Relaxed structures from a DFT study of Cl on S's site in free-standing monolayer SnS (puckered)

They can include metastable forms and reference structures, such as a clean host or a free molecule. Learned potentials proposed many of the starting structures, and made any amorphous part.

A slab (ClS49Sn50, charge -1), relaxed in r2SCAN+rVV10:
100
Lattice="19.7938 0 0 0 21.7673 0 0 0 19" pbc="T T F"
Sn 0.008 13.024 7.632
Sn 11.9 13.033 7.577
Sn 15.848 13.001 7.576
Sn 15.817 17.317 7.577
Sn 11.906 8.636 7.728
Sn 7.962 8.716 7.714
Sn 3.964 13.078 7.683
Sn 7.945 13.066 7.654
Sn 11.883 17.419 7.654
Sn 19.751 17.361 7.661
Sn 7.909 17.483 7.734
Sn 0.054 8.636 7.808
Sn 15.868 8.63 7.753
Sn 4.002 8.698 7.81
Sn 3.948 17.475 7.784
Sn 19.741 21.687 7.843
Sn 11.837 0.043 7.865
Sn 15.809 0.093 7.883
Sn 15.857 4.36 7.923
Sn 11.772 4.327 7.958
S 13.841 11.274 8.029
S 13.853 15.598 7.987
S 17.751 15.557 7.986
S 9.896 15.707 8.048
Sn 7.866 0.019 8.054
Sn 3.987 4.184 8.062
Sn 7.775 4.238 8.106
S 1.997 11.322 8.128
S 5.953 11.349 8.114
S 9.918 11.317 8.072
S 17.851 11.263 8.066
S 1.979 15.679 8.088
S 5.926 15.718 8.124
Sn 3.902 21.763 8.133
Sn 0.194 4.281 8.152
S 13.9 6.872 8.241
S 9.901 6.964 8.227
S 9.911 20.018 8.2
S 17.751 20.031 8.165
S 13.864 20.11 8.187
S 13.825 2.657 8.349
S 17.851 6.916 8.278
S 5.997 7.047 8.296
S 1.84 19.942 8.258
S 17.902 2.64 8.395
S 2.051 6.954 8.369
S 5.906 19.99 8.353
S 9.808 2.581 8.485
S 5.831 2.536 8.901
S 2.102 2.573 8.863
S 15.815 13.427 10.083
S 11.877 13.506 10.092
S 19.78 13.507 10.144
S 15.788 17.732 10.106
S 11.921 9.177 10.223
S 15.837 9.21 10.237
S 7.969 9.266 10.225
S 3.96 13.528 10.202
S 7.949 13.533 10.168
S 19.641 17.625 10.17
S 11.924 17.766 10.168
S 0.019 9.193 10.305
S 3.991 9.269 10.31
S 3.912 17.785 10.332
S 7.956 17.798 10.266
Cl 19.61 0.279 10.39
S 11.865 0.38 10.417
S 15.801 0.506 10.428
S 15.892 4.761 10.461
S 11.861 4.856 10.46
S 7.956 4.965 10.535
S 4.1 5.084 10.514
Sn 13.866 15.207 10.533
Sn 17.805 15.245 10.547
S 7.998 0.139 10.576
S 0.035 4.928 10.623
Sn 9.971 10.963 10.616
Sn 13.877 10.974 10.582
Sn 17.804 10.967 10.615
Sn 1.952 15.275 10.621
Sn 5.957 15.259 10.64
Sn 9.93 15.291 10.581
Sn 1.991 10.99 10.669
Sn 5.989 11.01 10.656
Sn 17.771 19.377 10.665
Sn 13.833 19.465 10.67
Sn 9.835 19.631 10.742
S 3.781 21.609 10.659
Sn 13.846 6.555 10.782
Sn 17.828 6.622 10.831
Sn 9.926 6.672 10.79
Sn 2.007 19.577 10.825
Sn 13.765 2.157 10.862
Sn 17.644 2.333 10.887
Sn 1.977 6.737 10.915
Sn 6.077 6.806 10.859
Sn 5.932 19.533 10.87
Sn 9.776 1.984 10.984
Sn 2.54 2.043 11.38
Sn 5.376 2.851 11.424

A slab (ClS49Sn50, charge -1), relaxed in r2SCAN+rVV10:
100
Lattice="19.7938 0 0 0 21.7673 0 0 0 19" pbc="T T F"
Sn 15.819 13.017 7.549
Sn 11.877 13.044 7.564
Sn 19.782 13.036 7.607
Sn 7.937 13.071 7.627
Sn 7.955 17.442 7.645
Sn 11.937 17.393 7.576
Sn 15.868 17.386 7.614
Sn 15.805 8.656 7.714
Sn 19.762 8.714 7.706
Sn 3.963 13.087 7.653
Sn 0.008 17.436 7.713
Sn 11.851 8.619 7.767
Sn 3.958 8.711 7.793
Sn 7.889 8.661 7.79
Sn 3.963 17.498 7.761
Sn 11.894 0.022 7.85
Sn 15.868 0.174 7.927
Sn 15.838 4.376 7.938
Sn 7.974 21.64 7.892
Sn 0.069 0.124 8.038
Sn 3.993 4.205 8.032
Sn 11.746 4.325 7.988
S 13.853 11.284 8.014
S 17.817 11.291 8.043
S 9.982 15.645 7.962
S 13.95 15.615 7.964
S 17.832 15.659 8.023
Sn 4.03 0.011 8.149
Sn 0.196 4.324 8.121
S 1.984 11.332 8.086
S 9.895 11.309 8.059
S 5.947 11.362 8.104
S 1.968 15.7 8.089
S 5.916 15.724 8.063
S 10.017 19.912 8.113
Sn 7.781 4.251 8.16
S 17.799 6.953 8.211
S 13.933 20.14 8.193
S 9.856 6.944 8.307
S 13.852 6.873 8.252
S 1.955 7.055 8.288
S 5.994 19.889 8.258
S 17.863 20.199 8.261
S 13.807 2.67 8.376
S 17.904 2.666 8.439
S 5.913 6.988 8.367
S 1.939 20.078 8.37
S 9.791 2.575 8.505
S 5.856 2.565 8.829
S 2.134 2.621 8.935
S 11.91 13.503 10.068
S 15.846 13.461 10.063
S 19.778 13.496 10.124
S 7.951 13.572 10.132
S 12.003 17.72 10.094
S 15.863 17.802 10.145
S 11.892 9.207 10.249
S 15.805 9.219 10.202
S 19.759 9.246 10.216
S 3.961 13.541 10.171
S 8.044 17.679 10.157
S 19.732 17.763 10.245
S 3.957 9.292 10.29
S 7.92 9.257 10.283
S 3.926 17.786 10.31
S 11.871 0.354 10.405
S 8.069 21.748 10.412
S 15.818 0.561 10.477
S 15.865 4.8 10.468
S 11.829 4.85 10.496
S 3.891 5.15 10.47
Sn 13.85 15.231 10.51
Sn 9.916 15.361 10.52
Cl 19.748 0.453 10.594
S 7.889 4.925 10.631
S 19.777 5.019 10.554
Sn 1.947 11.013 10.63
Sn 5.946 11.034 10.648
Sn 9.93 10.991 10.607
Sn 13.849 10.997 10.568
Sn 17.759 10.986 10.593
Sn 17.793 15.211 10.558
Sn 1.966 15.253 10.61
Sn 5.972 15.31 10.592
Sn 9.862 19.526 10.67
Sn 13.846 19.477 10.667
Sn 17.794 19.489 10.728
S 4.126 21.645 10.676
Sn 13.812 6.571 10.794
Sn 17.785 6.71 10.769
Sn 5.929 19.631 10.841
Sn 13.74 2.161 10.884
Sn 17.643 2.429 10.94
Sn 9.877 6.628 10.868
Sn 6.004 6.763 10.919
Sn 1.897 6.858 10.854
Sn 1.997 19.479 10.857
Sn 9.745 1.889 10.972
Sn 5.494 2.029 11.343
Sn 2.688 2.961 11.451

A slab (ClS49Sn50, charge -1), relaxed in r2SCAN+rVV10:
100
Lattice="19.7938 0 0 0 21.7673 0 0 0 19" pbc="T T F"
Sn 0.02 13.019 7.637
Sn 11.911 13.027 7.584
Sn 15.861 12.993 7.579
Sn 15.826 17.305 7.579
Sn 11.917 8.632 7.729
Sn 7.969 8.711 7.719
Sn 3.975 13.074 7.689
Sn 7.954 13.063 7.661
Sn 11.892 17.411 7.658
Sn 19.764 17.353 7.663
Sn 7.92 17.481 7.744
Sn 0.068 8.628 7.811
Sn 15.881 8.624 7.754
Sn 4.008 8.692 7.813
Sn 3.96 17.473 7.79
Sn 11.853 0.039 7.87
Sn 15.82 0.086 7.88
Sn 15.872 4.353 7.923
Sn 19.748 21.68 7.852
Sn 11.784 4.32 7.959
S 13.853 11.268 8.034
S 13.86 15.589 7.99
S 17.765 15.551 7.99
Sn 7.885 0.012 8.06
Sn 3.995 4.165 8.062
Sn 7.789 4.233 8.105
S 2.01 11.318 8.133
S 5.964 11.343 8.12
S 9.925 11.31 8.076
S 17.863 11.26 8.071
S 1.994 15.673 8.093
S 5.938 15.714 8.131
S 9.904 15.7 8.054
Sn 3.911 21.752 8.146
Sn 0.206 4.271 8.157
S 13.911 6.869 8.24
S 9.912 6.959 8.226
S 9.929 20.011 8.205
S 17.76 20.02 8.163
S 13.875 20.103 8.188
S 13.84 2.651 8.35
S 17.865 6.91 8.281
S 6.003 7.037 8.294
S 1.849 19.936 8.27
S 17.912 2.63 8.399
S 2.06 6.947 8.377
S 5.92 19.987 8.364
S 9.821 2.576 8.492
S 5.848 2.527 8.899
S 2.109 2.557 8.871
S 15.827 13.422 10.087
S 0 13.502 10.149
S 11.885 13.498 10.098
S 15.798 17.724 10.107
S 11.931 9.17 10.224
S 15.849 9.204 10.238
S 7.977 9.256 10.23
S 3.975 13.524 10.209
S 7.958 13.527 10.176
S 19.654 17.622 10.171
S 11.938 17.756 10.171
S 0.03 9.188 10.308
S 4.001 9.261 10.314
S 3.925 17.78 10.339
S 7.968 17.795 10.275
Cl 19.617 0.27 10.399
S 11.881 0.377 10.422
S 15.811 0.494 10.425
S 15.904 4.758 10.461
S 11.876 4.851 10.46
S 7.966 4.961 10.535
S 4.11 5.072 10.511
Sn 13.877 15.198 10.536
S 8.018 0.127 10.582
S 0.045 4.918 10.628
Sn 9.98 10.957 10.619
Sn 13.889 10.966 10.585
Sn 17.817 10.96 10.62
Sn 17.815 15.237 10.55
Sn 1.964 15.27 10.626
Sn 5.968 15.257 10.647
Sn 9.941 15.286 10.587
Sn 2.001 10.982 10.674
Sn 5.997 11.002 10.661
Sn 17.78 19.373 10.666
Sn 13.846 19.46 10.672
Sn 9.849 19.625 10.748
S 3.786 21.595 10.671
Sn 13.859 6.551 10.78
Sn 17.842 6.616 10.834
Sn 9.937 6.667 10.788
Sn 2.011 19.559 10.836
Sn 13.78 2.154 10.863
Sn 17.652 2.319 10.89
Sn 1.99 6.719 10.923
Sn 6.088 6.802 10.856
Sn 5.944 19.534 10.881
Sn 9.787 1.977 10.992
Sn 2.562 2.036 11.388
Sn 5.399 2.844 11.421

A slab (ClS49Sn50, charge -1), relaxed in r2SCAN+rVV10:
100
Lattice="19.7938 0 0 0 21.7673 0 0 0 19" pbc="T T F"
Sn -0.001 8.689 7.965
Sn 4.008 8.697 8.005
Sn 7.972 8.698 8.046
Sn 11.824 8.699 8.049
Sn 15.786 8.696 8.007
Sn -0.002 13.028 7.956
Sn 4.03 13.036 7.98
Sn 15.762 13.036 7.983
Sn 7.966 13.076 8.028
Sn 11.832 13.076 8.029
Sn -0.001 17.36 8.01
Sn 4.008 17.395 8.018
Sn 15.784 17.396 8.02
Sn -0.001 21.705 8.008
Sn 3.988 0.041 8.102
Sn 7.943 0.024 8.094
Sn 11.851 0.025 8.095
Sn 15.806 0.043 8.105
Sn 0.001 4.35 8.062
Sn 4.011 4.355 8.053
Sn 7.936 4.368 8.099
Sn 11.858 4.368 8.1
Sn 15.783 4.357 8.054
Sn 7.949 17.452 8.059
Sn 11.847 17.454 8.061
S 1.987 6.964 8.411
S 17.809 6.962 8.413
S 9.898 11.239 8.44
S 1.997 11.311 8.37
S 5.98 11.274 8.415
S 13.814 11.271 8.417
S 17.796 11.309 8.371
S 2.002 15.646 8.386
S 13.832 15.65 8.435
S 17.791 15.645 8.387
S 5.962 15.651 8.433
S 1.972 20.035 8.447
S 17.822 20.035 8.449
S 1.974 2.607 8.484
S 5.942 2.585 8.514
S 9.896 2.581 8.521
S 13.851 2.585 8.514
S 17.823 2.607 8.484
S 5.929 6.91 8.465
S 9.896 6.869 8.48
S 13.866 6.907 8.466
S 9.898 15.657 8.457
S 5.934 20.031 8.483
S 9.897 19.995 8.498
S 13.861 20.032 8.484
S 0.001 9.129 10.494
S 3.948 9.139 10.528
S 15.847 9.138 10.53
S 3.967 13.442 10.511
S 15.827 13.442 10.513
S 0.001 13.457 10.484
S 0.001 17.761 10.541
Cl 0 0.37 10.574
S 3.942 0.437 10.635
S 7.916 0.415 10.626
S 11.875 0.415 10.627
S 15.853 0.443 10.637
S 3.889 4.745 10.599
S 15.907 4.744 10.6
S 0.003 4.806 10.587
S 7.893 4.791 10.626
S 11.898 4.792 10.627
S 7.905 9.095 10.575
S 11.888 9.093 10.577
S 7.922 13.481 10.555
S 11.872 13.48 10.556
S 3.946 17.799 10.552
S 7.899 17.842 10.589
S 11.894 17.844 10.591
S 15.848 17.801 10.554
Sn 1.94 6.648 10.946
Sn 17.86 6.645 10.947
Sn 1.965 10.931 10.9
Sn 5.914 10.88 10.946
Sn 13.879 10.876 10.947
Sn 17.83 10.929 10.902
Sn 1.976 15.227 10.912
Sn 17.821 15.225 10.912
Sn 9.894 2.147 11.044
Sn 5.924 2.158 11.043
Sn 13.866 2.157 11.043
Sn 2.166 2.469 11.01
Sn 17.633 2.47 11.01
Sn 9.894 6.507 11.021
Sn 5.907 6.554 10.99
Sn 13.885 6.551 10.991
Sn 9.896 10.828 10.97
Sn 5.912 15.209 10.959
Sn 9.896 15.212 10.984
Sn 13.881 15.206 10.961
Sn 17.819 19.549 10.969
Sn 1.979 19.552 10.968
Sn 5.895 19.583 11.001
Sn 9.895 19.554 11.026
Sn 13.898 19.582 11.002

A slab (ClS49Sn50, charge -1), relaxed in HSE06:
100
Lattice="19.8228 0 0 0 22.1929 0 0 0 19" pbc="T T F"
Sn 15.861 13.218 7.599
Sn 11.9 13.255 7.601
Sn 15.829 17.583 7.58
Sn 7.967 8.865 7.75
Sn 0.002 13.249 7.66
Sn 3.96 13.301 7.712
Sn 7.939 13.291 7.68
Sn 11.895 17.706 7.67
Sn 19.768 17.651 7.691
Sn 0.038 8.778 7.839
Sn 3.994 8.845 7.839
Sn 11.918 8.778 7.755
Sn 15.876 8.767 7.779
Sn 3.941 17.799 7.824
Sn 7.909 17.802 7.771
Sn 15.825 0.041 7.909
Sn 19.742 22.044 7.86
Sn 11.856 22.189 7.887
Sn 11.774 4.371 7.992
Sn 15.87 4.41 7.953
S 9.909 11.54 8.047
S 13.846 11.495 8.002
S 17.875 11.483 8.042
S 17.773 15.835 7.951
S 13.861 15.87 7.952
S 9.892 16.01 8.021
Sn 3.991 4.24 8.079
S 1.995 11.54 8.106
S 5.95 11.564 8.09
S 1.982 15.983 8.067
S 5.921 16.04 8.11
Sn 7.893 22.164 8.085
Sn 0.186 4.34 8.182
Sn 7.787 4.291 8.15
S 13.908 7.013 8.225
S 9.914 7.108 8.207
S 1.827 20.326 8.244
S 9.933 20.392 8.17
S 17.757 20.391 8.15
S 13.88 20.486 8.163
Sn 3.897 22.146 8.186
S 13.833 2.705 8.324
S 2.038 7.09 8.346
S 17.862 7.054 8.26
S 5.995 7.189 8.272
S 5.908 20.383 8.333
S 17.915 2.695 8.379
S 9.812 2.619 8.49
S 2.103 2.635 8.848
S 5.834 2.602 8.902
S 15.828 13.672 10.097
S 11.876 13.758 10.108
S 15.796 18.032 10.104
S 11.923 9.367 10.238
S 3.962 13.788 10.222
S 7.942 13.798 10.186
S 19.807 13.766 10.165
S 19.647 17.928 10.191
S 11.947 18.079 10.175
S 0.011 9.368 10.327
S 3.986 9.445 10.331
S 7.968 9.442 10.252
S 15.85 9.395 10.252
S 7.963 18.152 10.295
Cl 19.576 0.255 10.407
S 11.895 0.366 10.431
S 15.804 0.511 10.443
S 3.907 18.154 10.365
S 15.898 4.852 10.48
S 11.876 4.952 10.48
S 4.096 5.175 10.52
Sn 13.883 11.159 10.546
Sn 13.877 15.458 10.492
Sn 17.817 15.501 10.507
Sn 9.934 15.551 10.542
S 8.049 0.081 10.598
S 0.015 5.035 10.637
S 7.963 5.081 10.561
Sn 9.97 11.148 10.583
Sn 17.82 11.146 10.582
Sn 1.982 11.166 10.639
Sn 5.985 11.19 10.624
Sn 1.945 15.537 10.588
Sn 5.953 15.526 10.612
Sn 17.78 19.673 10.638
Sn 13.852 19.781 10.632
Sn 9.858 19.976 10.707
S 3.748 21.998 10.701
Sn 13.775 2.169 10.828
Sn 13.866 6.642 10.758
Sn 17.827 6.714 10.804
Sn 9.942 6.778 10.762
Sn 6.073 6.91 10.825
Sn 1.998 19.946 10.808
Sn 5.938 19.893 10.842
Sn 17.664 2.314 10.859
Sn 1.963 6.834 10.884
Sn 9.8 1.944 10.975
Sn 2.535 2.049 11.358
Sn 5.347 2.927 11.42

A slab (ClS49Sn50, charge -2, net moment 1 μB), relaxed in r2SCAN+rVV10:
100
Lattice="19.7938 0 0 0 21.7673 0 0 0 19" pbc="T T F"
Sn 11.887 13.038 7.548
Sn 19.762 21.487 7.519
Sn 15.845 13.03 7.564
Sn 0.005 13.054 7.63
Sn 7.925 13.075 7.629
Sn 15.829 17.338 7.572
Sn 11.873 17.431 7.643
Sn 11.912 8.624 7.737
Sn 7.968 8.694 7.74
Sn 3.957 13.092 7.671
Sn 19.754 17.43 7.69
Sn 7.883 17.507 7.734
Sn 0.04 8.629 7.84
Sn 15.863 8.62 7.778
Sn 3.987 8.684 7.839
Sn 3.918 17.508 7.765
Sn 11.867 0.052 7.928
Sn 15.887 0.031 7.97
Sn 11.833 4.303 8.043
S 9.892 11.329 8.042
S 13.83 11.289 8.007
S 13.835 15.613 7.96
S 17.744 15.569 7.988
S 9.866 15.729 8.022
Sn 7.854 0.06 8.107
Sn 3.978 4.204 8.114
Sn 15.958 4.26 8.067
S 1.996 11.341 8.121
S 5.943 11.349 8.094
S 17.849 11.293 8.06
S 1.98 15.699 8.082
S 5.92 15.741 8.113
Sn 0.139 4.219 8.239
Sn 7.775 4.232 8.18
S 9.907 20.057 8.225
S 13.869 20.091 8.225
Sn 3.812 21.738 8.172
S 9.908 6.938 8.255
S 13.889 6.887 8.271
S 17.846 6.933 8.344
S 5.991 7.039 8.336
S 1.82 19.835 8.29
S 17.794 19.973 8.289
S 2.035 6.95 8.408
S 5.88 20.037 8.377
S 13.879 2.619 8.456
S 17.936 2.525 8.591
S 9.827 2.587 8.552
S 2.095 2.596 8.895
S 5.813 2.548 8.968
S 15.793 13.441 10.065
S 7.934 13.541 10.138
S 11.855 13.52 10.052
S 19.782 13.528 10.138
S 15.764 17.681 10.104
S 11.898 9.219 10.211
S 7.967 9.28 10.232
S 15.826 9.252 10.248
S 3.966 13.541 10.184
S 19.631 17.581 10.222
S 11.893 17.748 10.155
S 0.018 9.24 10.321
S 3.987 9.29 10.323
S 3.917 17.783 10.323
S 7.934 17.82 10.265
S 11.887 0.369 10.483
S 15.81 0.372 10.528
S 11.885 4.856 10.53
Sn 13.86 15.236 10.507
Sn 17.799 15.278 10.547
S 8.006 0.149 10.627
S 15.868 4.828 10.561
S 7.957 4.976 10.603
S 4.091 5.114 10.566
Sn 5.986 11.032 10.637
Sn 9.962 11.001 10.591
Sn 13.863 11.015 10.562
Sn 17.796 11.01 10.608
Sn 1.95 15.301 10.612
Sn 5.948 15.278 10.622
Sn 9.92 15.297 10.55
S 0.021 4.941 10.699
Sn 1.989 11.025 10.663
Sn 13.839 19.41 10.695
S 3.7 21.605 10.695
Sn 13.874 6.58 10.822
Sn 9.949 6.673 10.817
Sn 17.773 19.35 10.805
Sn 9.826 19.631 10.755
Sn 17.809 6.63 10.901
Sn 6.077 6.826 10.9
Sn 1.963 19.55 10.871
Sn 5.899 19.535 10.879
Cl 19.489 0.063 10.968
Sn 9.803 1.975 11.041
Sn 13.836 2.094 10.952
Sn 1.946 6.747 10.954
Sn 17.791 2.028 11.089
Sn 2.489 2.064 11.395
Sn 5.324 2.875 11.481

A slab (ClS49Sn50, charge -2, net moment 1 μB), relaxed in HSE06:
100
Lattice="19.8228 0 0 0 22.1929 0 0 0 19" pbc="T T F"
Sn 19.776 21.735 7.479
Sn 11.889 13.247 7.664
Sn 15.857 13.247 7.68
Sn 0.004 13.276 7.744
Sn 7.927 13.288 7.747
Sn 15.835 17.598 7.67
Sn 11.883 17.701 7.748
Sn 7.98 8.833 7.85
Sn 11.928 8.76 7.842
Sn 3.964 13.307 7.785
Sn 19.775 17.705 7.801
Sn 0.026 8.771 7.937
Sn 3.988 8.825 7.937
Sn 15.878 8.757 7.88
Sn 3.926 17.813 7.885
Sn 7.889 17.801 7.853
S 17.763 15.837 8.041
S 13.835 15.869 8.018
Sn 11.895 22.181 8.023
S 9.891 11.533 8.109
S 13.839 11.503 8.069
S 17.875 11.513 8.119
S 1.992 15.993 8.143
S 9.865 16.013 8.089
Sn 15.916 22.148 8.077
Sn 7.88 0.009 8.21
Sn 3.989 4.279 8.18
Sn 11.849 4.334 8.151
Sn 15.985 4.289 8.179
S 1.999 11.555 8.179
S 5.946 11.554 8.156
S 5.933 16.032 8.188
Sn 0.12 4.266 8.326
Sn 7.799 4.282 8.28
S 13.907 7.024 8.329
S 9.928 7.075 8.312
S 1.837 20.154 8.33
S 17.787 20.288 8.345
S 9.929 20.425 8.272
S 13.89 20.45 8.28
Sn 3.788 22.093 8.27
S 2.025 7.087 8.448
S 17.861 7.071 8.397
S 5.996 7.172 8.385
S 5.883 20.426 8.422
S 13.9 2.652 8.516
S 9.842 2.617 8.623
S 17.957 2.559 8.68
S 2.106 2.665 8.908
S 5.819 2.623 9.012
S 15.807 13.678 10.174
S 11.854 13.753 10.163
S 19.816 13.784 10.245
S 15.766 17.968 10.194
S 11.909 18.055 10.25
S 7.97 9.438 10.336
S 11.91 9.389 10.309
S 15.848 9.427 10.341
S 3.974 13.788 10.29
S 7.937 13.78 10.25
S 19.644 17.877 10.321
S 0.015 9.407 10.411
S 3.986 9.453 10.414
S 3.926 18.139 10.433
S 7.939 18.171 10.374
S 11.919 0.342 10.57
S 15.817 0.347 10.621
S 11.907 4.946 10.621
S 4.088 5.195 10.63
Sn 9.966 11.163 10.646
Sn 13.874 11.184 10.613
Sn 9.926 15.535 10.605
Sn 13.869 15.475 10.557
Sn 17.818 15.531 10.591
S 8.057 0.097 10.72
S 15.885 4.922 10.653
S 7.97 5.075 10.687
Sn 1.987 11.189 10.71
Sn 5.988 11.193 10.689
Sn 17.819 11.179 10.656
Sn 5.954 15.526 10.681
Sn 1.954 15.555 10.661
Sn 13.855 19.718 10.736
S 0.013 5.044 10.769
Sn 17.787 19.649 10.847
Sn 9.849 19.974 10.797
S 3.664 22.003 10.782
Sn 13.893 6.669 10.872
Sn 17.824 6.722 10.946
Sn 9.969 6.763 10.866
Sn 6.08 6.908 10.939
Sn 1.96 19.921 10.908
Sn 5.908 19.89 10.916
Sn 13.858 2.075 11.002
Sn 1.94 6.838 10.985
Cl 19.449 0.003 11.1
Sn 9.833 1.933 11.097
Sn 17.812 1.989 11.167
Sn 2.466 2.08 11.402
Sn 5.293 2.933 11.521

A slab (ClS49Sn50, charge +1), relaxed in HSE06:
100
Lattice="19.8228 0 0 0 22.1929 0 0 0 19" pbc="T T F"
Sn 4.003 4.424 8
Sn 7.96 4.43 8.013
Sn 11.867 4.431 8.012
Sn 15.824 4.428 7.998
Sn 0.005 4.475 8.025
Sn 7.92 8.842 8.036
Sn 11.912 8.843 8.035
Sn 0.005 8.863 8.018
Sn 3.98 8.857 8.02
Sn 15.855 8.856 8.019
Sn 0.007 13.267 8.03
Sn 3.972 13.274 8.038
Sn 7.948 13.263 8.043
Sn 11.89 13.26 8.042
Sn 15.864 13.27 8.038
Sn 0.005 22.145 8.03
Sn 7.935 22.146 8.036
Sn 11.891 22.148 8.035
Sn 3.979 0.042 8.093
Sn 15.851 0.047 8.089
Sn 0.005 17.696 8.066
Sn 3.97 17.702 8.052
Sn 7.929 17.728 8.056
Sn 11.906 17.728 8.056
Sn 15.863 17.701 8.05
S 1.972 2.707 8.423
S 5.984 2.702 8.421
S 9.914 2.682 8.436
S 13.844 2.704 8.419
S 17.857 2.711 8.419
S 2.001 7.119 8.401
S 5.926 7.076 8.428
S 9.916 7.137 8.42
S 13.906 7.076 8.426
S 17.833 7.117 8.402
S 1.986 11.528 8.421
S 5.962 11.547 8.431
S 9.919 11.495 8.434
S 13.875 11.542 8.432
S 17.85 11.526 8.421
S 1.983 15.972 8.445
S 5.945 15.976 8.442
S 9.918 16.012 8.447
S 13.89 15.976 8.442
S 17.85 15.972 8.446
S 9.914 20.403 8.435
S 1.977 20.492 8.493
S 5.919 20.46 8.466
S 13.911 20.466 8.463
S 17.852 20.494 8.488
S 7.948 4.93 10.544
S 11.88 4.932 10.543
S 0.005 4.969 10.549
S 3.974 9.334 10.547
S 15.861 9.33 10.547
S 7.955 0.441 10.56
S 11.874 0.444 10.559
Cl 19.82 0.532 10.587
S 4.003 0.6 10.611
S 15.829 0.607 10.606
S 3.929 4.843 10.552
S 15.901 4.844 10.551
S 0.006 9.299 10.551
S 7.912 9.295 10.569
S 11.924 9.291 10.569
S 0.006 13.737 10.559
S 3.969 13.737 10.566
S 15.866 13.735 10.566
S 7.948 13.751 10.566
S 11.889 13.75 10.566
S 0.004 18.187 10.594
S 3.959 18.197 10.581
S 7.915 18.212 10.583
S 11.917 18.214 10.582
S 15.871 18.199 10.578
Sn 2.226 2.526 10.947
Sn 17.603 2.531 10.942
Sn 5.983 6.638 10.946
Sn 13.845 6.641 10.943
Sn 1.986 6.702 10.927
Sn 17.845 6.702 10.928
Sn 1.989 11.061 10.946
Sn 17.846 11.059 10.947
Sn 6.052 2.237 10.957
Sn 9.913 2.182 10.959
Sn 13.776 2.24 10.956
Sn 9.914 6.675 10.952
Sn 9.919 11.024 10.957
Sn 5.949 11.067 10.957
Sn 13.887 11.064 10.958
Sn 1.987 15.466 10.969
Sn 5.957 15.475 10.963
Sn 9.919 15.493 10.968
Sn 13.88 15.473 10.963
Sn 17.848 15.465 10.969
Sn 1.999 19.893 11.002
Sn 5.952 19.943 10.981
Sn 9.915 19.94 10.965
Sn 13.878 19.946 10.979
Sn 17.832 19.894 10.997

A slab (ClS49Sn50, net moment 1 μB), relaxed in HSE06:
100
Lattice="19.8228 0 0 0 22.1929 0 0 0 19" pbc="T T F"
Sn 3.968 8.906 7.922
Sn 7.94 8.879 7.921
Sn 19.79 8.88 7.922
Sn 3.956 13.31 7.875
Sn 7.959 13.298 7.874
Sn 11.911 13.285 7.87
Sn 15.833 13.281 7.876
Sn 19.794 13.294 7.875
Sn 3.955 17.737 7.908
Sn 7.944 17.745 7.881
Sn 11.91 17.744 7.887
Sn 15.851 17.713 7.886
Sn 19.797 17.72 7.916
Sn 11.88 -0.001 7.974
Sn 15.846 0.092 8.039
Sn 3.982 4.433 8.022
Sn 11.819 4.428 8.031
Sn 15.85 4.441 8.025
Sn 11.896 8.805 7.966
Sn 15.855 8.814 7.955
Sn 7.931 22.134 7.986
Sn 19.811 22.176 8.027
Sn 0.108 4.434 8.146
Sn 7.875 4.407 8.077
Sn 3.97 22.15 8.061
S 9.942 16.001 8.242
S 1.966 7.199 8.345
S 9.935 11.547 8.276
S 13.867 11.529 8.279
S 1.966 11.569 8.269
S 5.956 11.588 8.266
S 17.817 11.555 8.279
S 1.957 15.992 8.268
S 5.937 16.004 8.253
S 13.89 15.982 8.26
S 17.818 15.97 8.264
S 5.946 20.368 8.306
S 9.934 20.396 8.286
S 13.904 20.509 8.346
S 9.85 2.677 8.441
S 13.833 2.722 8.406
S 17.897 2.716 8.434
S 13.895 7.042 8.379
S 9.889 7.115 8.371
S 17.842 7.088 8.367
S 5.951 7.183 8.356
S 1.924 20.431 8.364
S 17.828 20.508 8.368
S 5.888 2.682 8.51
S 2.096 2.701 8.634
S 3.965 9.427 10.436
S 7.936 9.408 10.435
S 19.797 9.391 10.437
S 3.96 13.788 10.394
S 7.947 13.799 10.388
S 11.899 13.784 10.386
S 15.841 13.761 10.396
S 19.805 13.774 10.396
S 3.946 18.17 10.439
S 7.952 18.16 10.4
S 11.92 18.2 10.408
S 15.849 18.188 10.411
S 19.782 18.155 10.44
S 7.924 0.302 10.508
S 11.849 0.428 10.506
S 3.948 5.126 10.518
S 11.908 9.329 10.471
S 15.847 9.359 10.456
S 4.021 0.164 10.6
Cl 19.769 0.427 10.573
S 15.82 0.591 10.566
S 15.905 4.848 10.567
S 11.85 4.935 10.551
S 0.042 5.008 10.63
S 7.879 4.963 10.578
Sn 1.964 11.149 10.798
Sn 9.935 11.111 10.807
Sn 13.874 11.1 10.81
Sn 17.812 11.124 10.81
Sn 5.957 11.163 10.798
Sn 1.968 15.516 10.79
Sn 5.955 15.532 10.775
Sn 9.926 15.545 10.769
Sn 13.87 15.508 10.787
Sn 17.821 15.501 10.791
Sn 5.953 19.941 10.839
Sn 9.882 19.938 10.814
Sn 13.86 19.924 10.844
Sn 9.803 2.085 10.94
Sn 13.755 2.222 10.923
Sn 17.652 2.46 10.94
Sn 13.84 6.631 10.902
Sn 9.861 6.683 10.908
Sn 17.865 6.706 10.902
Sn 5.969 6.8 10.895
Sn 1.983 6.853 10.889
Sn 2.004 19.887 10.878
Sn 17.818 19.874 10.868
Sn 5.797 2.151 11.014
Sn 2.62 2.442 11.13
